Relaxed surfaces of CuAuTi2Si2 (Immm)

Miller indices refer to the conventional cell with roughly a = 3.7 Å, b = 3.8 Å, c = 12.6 Å. A slab's termination, or an adsorbate's site, needn't be the most stable one. Unless it was free, the lattice is the bulk crystal's, which may come from another functional.

A (001) slab (2 Au, 2 Cu, 4 Si and 4 Ti atoms), relaxed in r2SCAN with the first 5 atoms held:
12
Lattice="3.6218 0 0 0 3.7089 0 0 0 26.1999" pbc="T T F"
Ti 1.811 1.854 11.664
Si 0 0 12.204
Cu 1.811 0 13.996
Au 0 1.854 13.996
Si 0 0 15.788
Au 1.811 0 7.374
Cu 0 1.854 7.558
Si 1.811 1.854 9.166
Ti 0 0 9.661
Ti 1.811 1.854 16.291
Ti 0 0 18.357
Si 1.811 1.854 18.816
